Relaxed structures from a DFT study of cyclo[CCHCHCHCHCH] adsorbed on Si-terminated hexagonal MoSi2(10-11)

They can include metastable forms and reference structures, such as a clean host or a free molecule. Learned potentials proposed many of the starting structures, and made any amorphous part.

A slab (C6H5Mo18Si42), relaxed in rev-vdW-DF2 with the first 27 atoms held:
71
Lattice="10.3614 0 0 -1.1248 10.3002 0 0 0 25" pbc="T T F"
Si 4.466 0.665 6
Si 9.451 2.389 6.018
Si 7.545 4.098 6
Si 2.169 5.822 6.018
Si 0.262 7.532 6
Si 5.248 9.255 6.018
Si 1.502 1.751 6.596
Si 4.58 5.184 6.596
Si 7.659 8.617 6.596
Si 7.383 1.099 7.139
Mo 5.476 2.832 7.148
Si 0.1 4.532 7.139
Mo 8.555 6.265 7.148
Si 3.179 7.965 7.139
Mo 1.273 9.699 7.148
Mo 9.818 0.487 7.717
Mo 2.536 3.92 7.717
Mo 5.614 7.354 7.717
Si 3.408 1.566 8.296
Mo 8.417 3.292 8.287
Si 6.487 4.999 8.296
Mo 1.134 6.726 8.287
Si -0.796 8.433 8.296
Mo 4.213 10.159 8.287
Si 0.491 2.657 8.839
Si 3.57 6.09 8.839
Si 6.649 9.524 8.839
Si 1.39 0.373 9.385
Si 6.376 2.109 9.425
Si 4.466 3.803 9.375
Si 9.442 5.546 9.421
Si 7.544 7.24 9.374
Si 2.157 8.952 9.424
Si 8.77 1.472 10.072
Si 1.48 4.911 10.064
Si 4.571 8.341 10.079
Si 4.301 0.807 10.505
Mo 5.423 5.989 10.479
Mo 8.498 9.417 10.477
Mo 2.332 2.546 10.555
Si 7.351 4.271 10.578
Si 0.075 7.699 10.586
Mo 6.714 0.187 11.181
Mo 9.76 3.633 11.155
Mo 2.504 7.058 11.181
Mo 5.28 3.042 11.609
Mo 8.341 6.484 11.605
Mo 1.064 9.903 11.625
Si 0.288 1.262 11.808
Si 3.395 4.697 11.811
Si 6.472 8.136 11.831
Si 7.681 2.409 12.226
Si 0.361 5.833 12.246
Si 3.484 9.247 12.229
Si 3.513 1.52 12.722
Si 8.793 0.005 12.832
Si 1.385 3.601 12.772
Si 6.326 5.165 12.822
Si 4.575 6.863 12.837
Si 9.38 8.589 12.819
C 1.587 3.106 14.578
H 10.026 2.111 14.731
H 3.536 4.044 14.794
C 0.584 2.386 15.254
C 2.749 3.469 15.29
C 0.75 2.017 16.587
C 2.91 3.099 16.625
H -0.036 1.452 17.092
H 3.818 3.386 17.158
C 1.915 2.366 17.272
H 2.044 2.072 18.315

A slab (C6H5Mo18Si42), relaxed in rev-vdW-DF2 with the first 27 atoms held:
71
Lattice="10.3614 0 0 -1.1248 10.3002 0 0 0 25" pbc="T T F"
Si 4.466 0.665 6
Si 9.451 2.389 6.018
Si 7.545 4.098 6
Si 2.169 5.822 6.018
Si 0.262 7.532 6
Si 5.248 9.255 6.018
Si 1.502 1.751 6.596
Si 4.58 5.184 6.596
Si 7.659 8.617 6.596
Si 7.383 1.099 7.139
Mo 5.476 2.832 7.148
Si 0.1 4.532 7.139
Mo 8.555 6.265 7.148
Si 3.179 7.965 7.139
Mo 1.273 9.699 7.148
Mo 9.818 0.487 7.717
Mo 2.536 3.92 7.717
Mo 5.614 7.354 7.717
Si 3.408 1.566 8.296
Mo 8.417 3.292 8.287
Si 6.487 4.999 8.296
Mo 1.134 6.726 8.287
Si -0.796 8.433 8.296
Mo 4.213 10.159 8.287
Si 0.491 2.657 8.839
Si 3.57 6.09 8.839
Si 6.649 9.524 8.839
Si 1.388 0.369 9.376
Si 6.363 2.113 9.42
Si 4.465 3.806 9.373
Si 9.439 5.519 9.424
Si 7.547 7.24 9.385
Si 2.172 8.976 9.425
Si 8.763 1.477 10.063
Si 1.492 4.908 10.079
Si 4.566 8.338 10.072
Mo 2.344 2.556 10.479
Mo 5.419 5.984 10.477
Si 0.097 7.675 10.506
Si 4.272 0.838 10.578
Si 7.357 4.266 10.586
Mo 8.489 9.413 10.556
Mo 6.68 0.201 11.153
Mo 9.786 3.624 11.181
Mo 2.51 7.054 11.181
Mo 5.262 3.051 11.605
Mo 8.346 6.47 11.625
Mo 1.076 9.909 11.61
Si 0.317 1.264 11.811
Si 3.393 4.703 11.83
Si 6.445 8.129 11.81
Si 7.643 2.4 12.245
Si 0.405 5.813 12.23
Si 3.478 9.276 12.226
Si -0.691 8.386 12.723
Si 8.666 0.168 12.77
Si 3.248 1.731 12.822
Si 1.497 3.43 12.837
Si 6.3 5.156 12.819
Si 4.59 6.872 12.833
C 7.712 10.001 14.586
H 5.761 9.062 14.725
H 0.443 0.596 14.815
C 9.993 0.056 15.311
C 6.676 9.329 15.26
C 6.803 9 16.608
C 8.989 10.028 16.66
H 5.992 8.472 17.113
H 0.655 0.009 17.205
C 7.961 9.343 17.308
H 8.058 9.082 18.364

A slab (C6H5Mo18Si42), relaxed in rev-vdW-DF2 with the first 27 atoms held:
71
Lattice="10.3614 0 0 -1.1248 10.3002 0 0 0 25" pbc="T T F"
Si 4.466 0.665 6
Si 9.451 2.389 6.018
Si 7.545 4.098 6
Si 2.169 5.822 6.018
Si 0.262 7.532 6
Si 5.248 9.255 6.018
Si 1.502 1.751 6.596
Si 4.58 5.184 6.596
Si 7.659 8.617 6.596
Si 7.383 1.099 7.139
Mo 5.476 2.832 7.148
Si 0.1 4.532 7.139
Mo 8.555 6.265 7.148
Si 3.179 7.965 7.139
Mo 1.273 9.699 7.148
Mo 9.818 0.487 7.717
Mo 2.536 3.92 7.717
Mo 5.614 7.354 7.717
Si 3.408 1.566 8.296
Mo 8.417 3.292 8.287
Si 6.487 4.999 8.296
Mo 1.134 6.726 8.287
Si -0.796 8.433 8.296
Mo 4.213 10.159 8.287
Si 0.491 2.657 8.839
Si 3.57 6.09 8.839
Si 6.649 9.524 8.839
Si 1.389 0.372 9.37
Si 6.369 2.107 9.418
Si 4.473 3.805 9.377
Si 9.436 5.538 9.436
Si 7.558 7.238 9.383
Si 2.152 8.97 9.421
Si 8.775 1.473 10.062
Si 1.475 4.909 10.064
Si 4.547 8.338 10.063
Mo 2.343 2.558 10.482
Mo 5.456 5.987 10.515
Mo 8.502 9.427 10.472
Si 4.266 0.825 10.576
Si 7.35 4.283 10.623
Si 0.053 7.696 10.594
Mo 9.785 3.61 11.148
Mo 2.489 7.053 11.143
Mo 6.696 0.192 11.165
Mo 5.243 3.036 11.62
Mo 1.063 9.918 11.606
Mo 8.36 6.512 11.653
Si 0.322 1.278 11.826
Si 3.325 4.69 11.835
Si 6.449 8.16 11.75
Si 7.653 2.361 12.167
Si 0.401 5.815 12.228
Si 3.452 9.266 12.239
Si 8.764 0.009 12.82
Si 3.211 1.716 12.823
Si 4.439 6.92 12.812
Si -0.944 8.653 12.813
Si 1.475 3.439 12.853
Si 5.867 5.04 12.972
C 7.324 5.593 14.111
H 8.308 3.655 14.171
H 6.549 7.593 14.477
C 8.28 4.665 14.588
C 7.319 6.865 14.739
C 9.195 4.991 15.582
C 8.236 7.197 15.738
H -0.441 4.244 15.91
C 9.183 6.266 16.155
H 8.202 8.192 16.184
H -0.462 6.523 16.937

A slab (C6H5Mo18Si42), relaxed in rev-vdW-DF2 with the first 27 atoms held:
71
Lattice="10.3614 0 0 -1.1248 10.3002 0 0 0 25" pbc="T T F"
Si 4.466 0.665 6
Si 9.451 2.389 6.018
Si 7.545 4.098 6
Si 2.169 5.822 6.018
Si 0.262 7.532 6
Si 5.248 9.255 6.018
Si 1.502 1.751 6.596
Si 4.58 5.184 6.596
Si 7.659 8.617 6.596
Si 7.383 1.099 7.139
Mo 5.476 2.832 7.148
Si 0.1 4.532 7.139
Mo 8.555 6.265 7.148
Si 3.179 7.965 7.139
Mo 1.273 9.699 7.148
Mo 9.818 0.487 7.717
Mo 2.536 3.92 7.717
Mo 5.614 7.354 7.717
Si 3.408 1.566 8.296
Mo 8.417 3.292 8.287
Si 6.487 4.999 8.296
Mo 1.134 6.726 8.287
Si -0.796 8.433 8.296
Mo 4.213 10.159 8.287
Si 0.491 2.657 8.839
Si 3.57 6.09 8.839
Si 6.649 9.524 8.839
Si 1.388 0.371 9.37
Si 6.367 2.103 9.417
Si 4.474 3.805 9.363
Si 9.445 5.537 9.433
Si 7.545 7.232 9.393
Si 2.148 8.963 9.425
Si 1.513 4.889 10.03
Si 8.771 1.473 10.071
Si 4.556 8.356 10.07
Mo 2.346 2.547 10.477
Mo 5.424 5.995 10.478
Mo 8.501 9.415 10.515
Si 4.279 0.829 10.569
Si 7.367 4.279 10.584
Si 0.064 7.699 10.649
Mo 2.526 7.049 11.137
Mo 6.697 0.217 11.17
Mo 9.799 3.625 11.182
Mo 5.253 3.041 11.6
Mo 1.057 9.938 11.611
Mo 8.328 6.446 11.676
Si 0.294 1.287 11.819
Si 3.359 4.693 11.845
Si 6.45 8.169 11.785
Si 7.677 2.435 12.232
Si 0.449 5.75 12.192
Si 3.448 9.286 12.224
Si 8.704 0.073 12.841
Si 3.255 1.726 12.82
Si 1.509 3.406 12.838
Si 6.128 5.093 12.771
Si 4.592 6.939 12.818
Si -0.878 8.98 12.95
C 9.367 7.289 13.776
H 1.18 7.3 14.115
C 0.287 6.671 14.171
C 8.181 6.685 14.281
H 7.253 7.26 14.3
C 8.256 5.509 15.079
C 0.303 5.571 15.052
C 9.472 4.951 15.444
H 1.263 5.202 15.418
H 7.326 5.082 15.464
H 9.499 4.069 16.085

A slab (C6H5Mo18Si42), relaxed in rev-vdW-DF2 with the first 27 atoms held:
71
Lattice="10.3614 0 0 -1.1248 10.3002 0 0 0 25" pbc="T T F"
Si 4.466 0.665 6
Si 9.451 2.389 6.018
Si 7.545 4.098 6
Si 2.169 5.822 6.018
Si 0.262 7.532 6
Si 5.248 9.255 6.018
Si 1.502 1.751 6.596
Si 4.58 5.184 6.596
Si 7.659 8.617 6.596
Si 7.383 1.099 7.139
Mo 5.476 2.832 7.148
Si 0.1 4.532 7.139
Mo 8.555 6.265 7.148
Si 3.179 7.965 7.139
Mo 1.273 9.699 7.148
Mo 9.818 0.487 7.717
Mo 2.536 3.92 7.717
Mo 5.614 7.354 7.717
Si 3.408 1.566 8.296
Mo 8.417 3.292 8.287
Si 6.487 4.999 8.296
Mo 1.134 6.726 8.287
Si -0.796 8.433 8.296
Mo 4.213 10.159 8.287
Si 0.491 2.657 8.839
Si 3.57 6.09 8.839
Si 6.649 9.524 8.839
Si 1.389 0.373 9.385
Si 6.376 2.109 9.425
Si 4.466 3.803 9.376
Si 9.442 5.547 9.42
Si 7.543 7.24 9.373
Si 2.156 8.952 9.424
Si 8.77 1.471 10.072
Si 1.481 4.91 10.064
Si 4.571 8.341 10.079
Si 4.301 0.807 10.505
Mo 5.423 5.989 10.48
Mo 8.498 9.417 10.477
Mo 2.33 2.546 10.557
Si 7.35 4.272 10.577
Si 0.075 7.699 10.585
Mo 9.757 3.635 11.15
Mo 6.714 0.187 11.182
Mo 2.503 7.057 11.181
Mo 5.279 3.042 11.611
Mo 8.34 6.484 11.605
Mo 1.063 9.902 11.625
Si 0.286 1.263 11.811
Si 3.394 4.696 11.818
Si 6.472 8.137 11.83
Si 7.681 2.41 12.224
Si 0.359 5.834 12.243
Si 3.484 9.246 12.23
Si 3.516 1.514 12.722
Si 8.797 0.007 12.835
Si 1.378 3.605 12.77
Si 6.326 5.165 12.822
Si 4.575 6.863 12.838
Si 9.379 8.588 12.818
C 1.495 3.137 14.589
H 9.836 2.353 14.686
H 3.517 3.887 14.86
C 0.396 2.548 15.241
C 2.659 3.407 15.338
C 0.467 2.213 16.592
C 2.725 3.072 16.69
H 9.968 1.752 17.08
C 1.633 2.468 17.316
H 3.634 3.285 17.255
H 1.688 2.204 18.373
